Relaxed point defects in Ag2MgScF7 (Imm2)

Each is one defect in a periodic cell, named by the atoms that it adds and removes. Nearby atoms may have rearranged, and its site needn't be the most stable one. Unless it was free, the lattice is the bulk crystal's, which may come from another functional.

Na in place of one Mg atom (Ag16F56Mg7NaSc8, charge -1), loosely relaxed in r2SCAN:
88
Lattice="7.408 0 -7.7787 7.408 0 7.7787 7.408 -10.4874 0" pbc="T T T"
F 12.648 -6.682 -6.737
F 9.667 -4.01 -6.645
F 9.599 -1.523 -5.671
F 12.449 -9.063 -5.451
F 7.215 -0.001 -5.171
F 11.024 -6.778 -4.454
F 11.201 -3.611 -4.361
Na 16.619 -10.486 -4.178
Mg 5.517 -0.001 -4.19
Ag 9.29 -5.1 -4.102
F 14.737 -6.92 -4.021
Ag 12.926 -5.281 -4.03
F 7.332 -3.57 -4.025
F 11.078 -10.484 -3.552
F 18.68 -10.482 -3.461
F 13.395 -9.137 -2.854
F 5.98 -1.356 -2.857
F 16.296 -9.068 -2.555
F 8.888 -1.424 -2.563
Ag 11.117 -8.064 -2.413
Ag 11.19 -2.282 -2.39
Sc 14.785 -7.834 -2.184
Sc 7.374 -2.654 -2.188
F 16.235 -6.491 -1.818
F 8.821 -4 -1.815
F 13.34 -3.855 -1.757
F 13.229 -6.626 -1.708
F 5.825 -3.868 -1.708
F 9.024 -6.724 -1.643
F 11.113 -5.126 -0.853
F 14.846 -1.596 -0.555
F 7.446 -8.893 -0.549
Ag 9.326 0 -0.531
F 14.696 -8.821 -0.405
Mg 16.671 -5.244 -0.351
F 7.288 -1.662 -0.411
Mg 5.552 -5.288 -0.334
Mg 9.262 -5.243 -0.348
Mg 12.96 -5.2 -0.338
F 11.086 -8.837 -0.171
F 3.67 -1.652 -0.177
F 18.657 -8.936 -0.132
F 11.243 -1.551 -0.139
Ag 5.533 0 -0.142
F 7.407 -5.299 0.154
F 14.815 -5.208 0.151
Ag 1.774 -0.003 0.166
Ag 13.161 0 0.246
F 16.931 -6.735 0.913
F 9.517 -3.749 0.915
F 12.623 -6.577 1.043
F 5.223 -3.904 1.042
F 12.655 -3.796 1.03
F 9.673 -6.472 1.139
Sc 11.12 -7.793 1.589
Sc 18.476 -7.814 1.559
Sc 3.712 -2.696 1.584
Sc 11.069 -2.674 1.553
Ag 7.357 -8.021 1.683
Ag 14.797 -7.881 1.741
Ag 14.764 -2.458 1.684
Ag 7.39 -2.569 1.75
F 12.549 -9.116 2.144
F 17.058 -9.118 2.131
F 9.596 -8.962 2.106
F 5.132 -1.361 2.138
F 9.655 -1.367 2.131
F 12.444 -1.418 2.321
F 7.417 -0.008 2.788
F 11.031 -3.712 3.318
F 11.2 -6.88 3.423
Mg 5.607 0.001 3.5
Mg 9.25 0 3.475
Ag 9.288 -5.387 3.667
F 14.893 -6.708 3.778
Ag 12.923 -5.208 3.763
F 7.488 -3.779 3.769
F 13.49 -9.061 4.76
F 16.278 -9.066 4.773
F 6.071 -1.437 4.752
F 8.868 -1.42 4.773
Ag 11.193 -8.208 5.397
Ag 11.115 -2.432 5.362
Sc 14.875 -7.832 5.497
Sc 7.463 -2.656 5.489
F 13.337 -6.642 6.032
F 9.017 -3.765 6.134
F 11.114 -5.352 6.925

Sr in place of one Ag atom (Ag15F56Mg8Sc8Sr, charge +1), loosely relaxed in r2SCAN:
88
Lattice="7.408 0 -7.7787 7.408 0 7.7787 7.408 -10.4874 0" pbc="T T T"
F 12.602 -6.696 -6.78
F 9.645 -3.862 -6.765
F 9.644 -1.327 -5.688
F 12.616 -9.01 -5.571
F 14.816 -10.198 -4.922
F 11.114 -6.846 -4.396
F 11.089 -3.614 -4.377
Mg 12.969 -10.477 -4.28
Mg 16.662 -10.476 -4.277
F 14.81 -6.819 -4.001
F 7.413 -3.734 -4.03
Ag 9.332 -5.245 -3.931
Ag 12.86 -5.198 -3.845
F 11.122 -10.472 -3.656
F 18.509 -10.475 -3.655
F 5.97 -1.425 -3.019
F 8.84 -1.42 -3.014
F 13.349 -9.107 -2.874
F 16.286 -9.102 -2.876
Ag 11.136 -7.997 -2.298
Sc 7.406 -2.624 -2.304
Ag 11.056 -2.464 -2.328
Sc 14.816 -7.897 -2.234
F 8.903 -6.63 -1.732
F 13.333 -6.63 -1.7
F 16.295 -6.624 -1.706
F 5.947 -3.862 -1.669
F 8.868 -3.857 -1.663
F 13.324 -3.848 -1.71
F 11.107 -5.255 -0.949
F 7.404 -1.584 -0.553
F 7.412 -8.89 -0.533
F 14.817 -8.883 -0.459
F 14.814 -1.6 -0.475
Ag 1.931 -0.083 -0.516
Ag 12.884 -0.082 -0.52
Mg 5.542 -5.252 -0.328
Mg 9.272 -5.251 -0.327
Mg 12.946 -5.231 -0.348
Mg 16.685 -5.231 -0.35
F 3.818 -1.617 -0.16
F 10.996 -1.618 -0.16
F 11.115 -8.936 -0.121
F 18.519 -8.937 -0.124
Ag 5.638 -0.005 -0.021
Ag 9.176 -0.008 -0.023
F 14.816 -5.214 0.224
F 7.408 -5.509 0.27
F 9.622 -6.697 0.996
F 12.602 -6.614 1.009
F 17.029 -6.618 1.003
F 12.58 -3.859 1.011
F 5.21 -3.882 1.056
F 9.607 -3.883 1.058
Ag 14.817 -2.863 1.547
Sc 11.166 -7.85 1.612
Sc 18.464 -7.853 1.608
Sr 7.409 -7.824 1.612
Ag 14.815 -7.636 1.554
Sc 3.708 -2.644 1.603
Sc 11.109 -2.644 1.605
Ag 7.407 -2.498 1.669
F 12.58 -1.324 2.087
F 12.63 -9.111 2.186
F 17 -9.112 2.183
F 9.609 -9.01 2.208
F 5.176 -1.402 2.233
F 9.64 -1.403 2.237
F 7.407 -0.112 2.984
F 11.104 -6.841 3.383
F 11.139 -3.613 3.402
Mg 5.557 -0.005 3.567
Mg 9.257 -0.004 3.566
F 14.812 -6.824 3.727
Ag 12.892 -5.244 3.847
F 7.409 -3.619 3.761
Ag 9.36 -5.194 3.929
F 13.336 -9.108 4.916
F 16.299 -9.104 4.912
F 5.912 -1.343 4.994
F 8.899 -1.338 4.996
Ag 11.165 -2.453 5.447
Ag 11.092 -7.99 5.481
Sc 14.816 -7.855 5.466
Sc 7.407 -2.607 5.522
F 13.319 -6.635 6.051
F 8.9 -3.844 6.069
F 11.116 -5.258 6.829

Sr in place of one Ag atom (Ag15F56Mg8Sc8Sr, charge -1), relaxed in r2SCAN:
88
Lattice="7.408 0 -7.7787 7.408 0 7.7787 7.408 -10.4874 0" pbc="T T T"
F 12.625 -6.846 -6.862
F 9.675 -3.762 -6.892
F 9.68 -1.336 -5.572
F 12.569 -9.056 -5.506
F 14.815 -10.257 -4.861
F 11.224 -6.778 -4.475
F 10.923 -3.673 -4.408
Ag 12.94 -5.055 -4.279
Mg 12.99 -10.478 -4.169
Mg 16.641 -10.478 -4.168
F 14.816 -6.871 -4.183
Ag 9.247 -5.476 -4.076
F 7.406 -3.808 -4.113
F 3.807 -0.177 -3.428
F 11.008 -0.184 -3.429
F 6.071 -1.43 -2.856
F 8.741 -1.427 -2.853
F 13.402 -9.062 -2.77
F 16.235 -9.059 -2.771
F 9.259 -9.13 -2.497
Sc 14.816 -7.651 -2.284
Sc 7.407 -2.864 -2.287
Ag 11.018 -2.442 -2.316
Ag 11.118 -7.637 -2.17
F 13.255 -6.351 -2.07
F 16.378 -6.351 -2.067
F 5.827 -4.114 -1.953
F 8.985 -4.117 -1.955
Sc 14.816 -2.828 -1.993
F 12.952 -3.707 -1.82
F 8.722 -6.775 -1.716
F 11.041 -5.477 -0.946
Ag 16.234 -10.409 -0.552
F 7.406 -9.138 -0.588
Ag 13.396 -10.406 -0.549
Mg 12.891 -5.181 -0.46
Mg 16.741 -5.179 -0.459
Ag 2.053 -0.164 -0.478
Ag 12.76 -0.165 -0.48
F 14.813 -7.449 -0.352
Mg 5.611 -5.334 -0.37
Mg 9.203 -5.335 -0.372
F 14.816 -4.579 -0.448
F 7.41 -2.869 -0.352
F 14.815 -1.648 -0.315
F 11.285 -8.983 -0.093
F 18.347 -8.982 -0.09
F 3.984 -1.541 -0.052
F 10.833 -1.549 -0.055
F 7.408 -5.603 0.351
F 9.598 -6.847 0.915
F 12.547 -3.768 0.891
F 12.587 -6.542 0.985
F 17.041 -6.54 0.988
F 5.09 -4.024 1.039
F 9.724 -4.025 1.039
Ag 14.818 -9.062 1.343
Ag 7.407 -1.277 1.31
Sr 7.408 -7.968 1.498
Sc 11.222 -7.877 1.597
Sc 18.409 -7.874 1.599
Sc 3.764 -2.629 1.647
Sc 11.05 -2.632 1.648
Ag 14.814 -2.648 1.719
F 12.541 -1.337 2.207
F 9.653 -9.059 2.269
F 12.504 -9.092 2.542
F 17.126 -9.087 2.545
F 5.231 -1.501 2.541
F 9.587 -1.498 2.541
F 10.996 -6.783 3.303
F 11.297 -3.675 3.373
Ag 9.282 -5.057 3.501
F 14.814 -7.107 3.617
Ag 12.971 -5.477 3.704
F 14.815 -9.881 3.811
Mg 5.464 -0.028 3.855
Mg 9.351 -0.026 3.855
F 7.408 -3.697 3.966
F 6.067 -1.356 5.154
F 8.75 -1.355 5.153
F 12.962 -9.13 5.28
Sc 14.815 -8.18 5.317
Ag 11.204 -2.434 5.463
Ag 11.106 -7.636 5.609
F 9.273 -3.705 5.959
F 13.5 -6.774 6.064
F 11.182 -5.478 6.837

Sr in place of one Ag atom (Ag15F56Mg8Sc8Sr, charge +1), relaxed in HSE06:
88
Lattice="7.408 0 -7.7787 7.408 0 7.7787 7.408 -10.4874 0" pbc="T T T"
F 12.621 -6.702 -6.762
F 9.642 -3.848 -6.78
F 9.648 -1.34 -5.652
F 12.628 -9.004 -5.556
F 14.816 -10.239 -4.925
F 11.119 -6.839 -4.399
F 11.083 -3.616 -4.392
Mg 12.97 -10.479 -4.259
Mg 16.662 -10.478 -4.26
F 14.814 -6.847 -4.005
Ag 9.311 -5.236 -3.967
F 7.407 -3.686 -4.012
Ag 12.891 -5.192 -3.92
F 11.118 -10.457 -3.648
F 18.513 -10.456 -3.648
F 5.972 -1.406 -2.97
F 8.84 -1.405 -2.972
F 13.363 -9.109 -2.866
F 16.27 -9.106 -2.87
Ag 11.131 -7.988 -2.296
Sc 7.407 -2.612 -2.278
Ag 11.062 -2.486 -2.326
Sc 14.816 -7.893 -2.228
F 8.886 -6.644 -1.706
F 13.34 -6.625 -1.714
F 16.291 -6.625 -1.714
F 8.849 -3.864 -1.65
F 13.33 -3.852 -1.723
F 5.968 -3.864 -1.648
F 11.1 -5.264 -0.94
F 7.411 -8.885 -0.53
F 14.815 -8.871 -0.466
F 7.409 -1.586 -0.528
F 14.815 -1.611 -0.493
Ag 1.905 -0.076 -0.468
Ag 12.909 -0.076 -0.471
Mg 12.946 -5.23 -0.354
Mg 16.685 -5.229 -0.354
Mg 5.546 -5.255 -0.32
Mg 9.269 -5.255 -0.321
F 3.778 -1.623 -0.158
F 11.035 -1.625 -0.159
Ag 13.016 -10.481 -0.077
Ag 16.617 -10.481 -0.082
F 11.083 -8.914 -0.111
F 18.551 -8.916 -0.111
F 14.816 -5.235 0.224
F 7.408 -5.491 0.316
F 9.605 -6.699 1.017
F 12.575 -6.616 1.002
F 17.057 -6.617 1
F 12.58 -3.847 0.997
F 5.191 -3.888 1.055
F 9.623 -3.888 1.055
Ag 14.816 -7.621 1.548
Sc 11.151 -7.851 1.623
Sc 18.48 -7.852 1.622
Sr 7.408 -7.834 1.61
Ag 14.816 -2.798 1.576
Sc 3.701 -2.64 1.603
Ag 7.408 -2.579 1.648
Sc 11.114 -2.64 1.602
F 12.575 -1.339 2.127
F 12.603 -9.104 2.186
F 17.027 -9.106 2.182
F 9.595 -9.006 2.218
F 5.163 -1.399 2.212
F 9.651 -1.399 2.21
F 7.406 -0.086 2.955
F 11.099 -6.84 3.38
F 11.143 -3.614 3.386
Mg 5.562 -0.007 3.553
Mg 9.252 -0.007 3.55
F 14.813 -6.825 3.739
Ag 12.91 -5.234 3.812
F 7.409 -3.637 3.758
Ag 9.334 -5.19 3.859
F 13.352 -9.115 4.916
F 16.28 -9.111 4.909
F 5.926 -1.364 4.959
F 8.885 -1.362 4.958
Ag 11.094 -7.982 5.486
Sc 14.816 -7.863 5.463
Sc 7.407 -2.609 5.511
Ag 11.158 -2.48 5.451
F 13.34 -6.643 6.074
F 8.891 -3.85 6.057
F 11.123 -5.267 6.839

Sr in place of one Ag atom (Ag15F56Mg8Sc8Sr, atomic moments summing to 0.5 μB), loosely relaxed in HSE06:
88
Lattice="7.408 0 -7.7787 7.408 0 7.7787 7.408 -10.4874 0" pbc="T T T"
F 9.637 -3.842 -6.788
F 12.635 -6.695 -6.747
F 9.651 -1.336 -5.655
F 12.635 -9.001 -5.558
F 14.816 -10.25 -4.931
F 11.138 -6.85 -4.393
F 11.065 -3.608 -4.396
Mg 12.971 -10.479 -4.266
Mg 16.661 -10.478 -4.267
F 14.812 -6.841 -4.013
Ag 9.314 -5.25 -3.98
F 7.408 -3.697 -4.034
Ag 12.885 -5.168 -3.941
F 11.125 -10.447 -3.644
F 18.506 -10.448 -3.643
F 5.978 -1.419 -2.997
F 8.831 -1.415 -2.998
F 13.378 -9.107 -2.884
F 16.255 -9.1 -2.89
Ag 11.138 -7.991 -2.292
Sc 7.406 -2.632 -2.304
Ag 11.054 -2.503 -2.317
Sc 14.815 -7.879 -2.23
F 8.882 -6.66 -1.668
F 13.337 -6.616 -1.721
F 16.293 -6.613 -1.724
F 5.977 -3.89 -1.66
F 8.839 -3.886 -1.658
F 13.335 -3.852 -1.715
F 11.097 -5.26 -0.92
F 7.402 -1.635 -0.554
F 7.412 -8.886 -0.524
F 14.818 -8.828 -0.473
F 14.814 -1.613 -0.502
Ag 1.934 -0.082 -0.507
Ag 12.881 -0.081 -0.515
Mg 12.947 -5.231 -0.351
Mg 16.684 -5.231 -0.352
Mg 5.55 -5.253 -0.311
Mg 9.266 -5.251 -0.311
F 3.797 -1.64 -0.154
F 11.019 -1.642 -0.155
Ag 13.037 -10.478 -0.091
Ag 16.593 -10.481 -0.097
F 11.087 -8.89 -0.105
F 18.549 -8.893 -0.105
F 14.816 -5.243 0.22
F 7.408 -5.495 0.327
F 9.59 -6.692 1.033
F 12.564 -6.606 1.01
F 17.07 -6.608 1.005
F 12.585 -3.841 0.991
F 5.189 -3.892 1.061
F 9.625 -3.892 1.064
Sc 18.486 -7.852 1.629
Sr 7.409 -7.85 1.603
Sc 11.146 -7.85 1.629
Ag 14.816 -7.642 1.568
Ag 14.816 -2.767 1.58
Sc 3.698 -2.64 1.604
Sc 11.117 -2.639 1.605
Ag 7.407 -2.495 1.665
F 12.571 -1.334 2.123
F 12.597 -9.094 2.211
F 17.035 -9.098 2.206
F 9.591 -9.004 2.216
F 5.148 -1.401 2.236
F 9.664 -1.403 2.235
F 7.406 -0.08 2.961
F 11.082 -6.848 3.386
F 11.161 -3.609 3.383
Mg 5.556 -0.005 3.559
Mg 9.258 -0.006 3.558
F 14.815 -6.83 3.758
Ag 9.337 -5.168 3.833
Ag 12.911 -5.25 3.794
F 7.408 -3.632 3.75
F 13.357 -9.121 4.921
F 16.276 -9.117 4.915
F 5.927 -1.372 4.946
F 8.886 -1.37 4.947
Ag 11.087 -7.98 5.491
Sc 14.816 -7.868 5.474
Sc 7.407 -2.609 5.508
Ag 11.166 -2.502 5.46
F 13.342 -6.664 6.112
F 8.887 -3.851 6.064
F 11.126 -5.263 6.857

Sr in place of one Ag atom (Ag15F56Mg8Sc8Sr, charge -1), relaxed in HSE06:
88
Lattice="7.408 0 -7.7787 7.408 0 7.7787 7.408 -10.4874 0" pbc="T T T"
F 9.696 -3.784 -6.889
F 12.632 -6.839 -6.85
F 9.689 -1.345 -5.578
F 12.586 -9.045 -5.506
F 14.817 -10.279 -4.887
F 11.215 -6.77 -4.465
F 10.939 -3.68 -4.431
Ag 12.96 -5.032 -4.307
Mg 12.995 -10.485 -4.172
Mg 16.638 -10.486 -4.171
F 14.819 -6.841 -4.196
Ag 9.225 -5.463 -4.147
F 7.402 -3.804 -4.121
F 3.819 -0.166 -3.42
F 10.996 -0.172 -3.414
F 6.08 -1.446 -2.869
F 8.73 -1.445 -2.867
F 13.423 -9.048 -2.791
F 16.213 -9.047 -2.794
F 9.236 -9.128 -2.488
Sc 14.817 -7.638 -2.309
Sc 7.405 -2.87 -2.295
Ag 11.011 -2.488 -2.323
Ag 11.133 -7.667 -2.164
F 13.263 -6.347 -2.083
F 16.369 -6.344 -2.083
F 8.97 -4.121 -1.952
Sc 14.815 -2.814 -2.015
F 5.84 -4.119 -1.948
F 12.987 -3.727 -1.827
F 8.721 -6.76 -1.737
F 11.046 -5.477 -0.933
F 7.401 -9.089 -0.572
Ag 13.39 -10.411 -0.523
Ag 16.243 -10.414 -0.522
Mg 12.898 -5.194 -0.454
Mg 16.732 -5.194 -0.453
F 14.822 -7.487 -0.387
Mg 5.612 -5.335 -0.375
Mg 9.202 -5.336 -0.378
F 14.814 -4.612 -0.395
F 7.408 -2.828 -0.37
Ag 2.029 -0.137 -0.414
Ag 12.786 -0.137 -0.414
F 14.818 -1.673 -0.328
F 11.28 -8.96 -0.06
F 18.352 -8.959 -0.058
F 3.953 -1.575 -0.066
F 10.865 -1.574 -0.067
F 7.407 -5.594 0.359
F 9.593 -6.842 0.926
F 12.528 -3.787 0.896
F 12.594 -6.554 0.995
F 17.037 -6.552 1
F 5.115 -4.012 1.04
F 9.703 -4.011 1.033
Ag 14.82 -9.041 1.375
Ag 7.408 -1.294 1.358
Sr 7.409 -7.952 1.502
Sc 11.212 -7.866 1.62
Sc 18.421 -7.863 1.62
Sc 3.77 -2.634 1.636
Sc 11.046 -2.634 1.636
Ag 14.815 -2.655 1.707
F 12.535 -1.343 2.199
F 9.643 -9.049 2.271
F 5.201 -1.498 2.55
F 9.615 -1.498 2.55
F 12.473 -9.09 2.557
F 17.163 -9.089 2.559
F 11.006 -6.777 3.314
F 11.28 -3.68 3.349
Ag 9.262 -5.03 3.473
F 14.814 -7.126 3.61
Ag 12.991 -5.464 3.635
F 14.814 -9.9 3.813
F 7.406 -3.623 3.918
Mg 5.453 -0.026 3.868
Mg 9.36 -0.025 3.868
F 6.049 -1.361 5.167
F 8.764 -1.361 5.164
F 12.981 -9.127 5.288
Sc 14.812 -8.162 5.321
Ag 11.207 -2.483 5.453
Ag 11.085 -7.669 5.618
F 13.495 -6.76 6.041
F 9.234 -3.729 5.95
F 11.177 -5.482 6.851
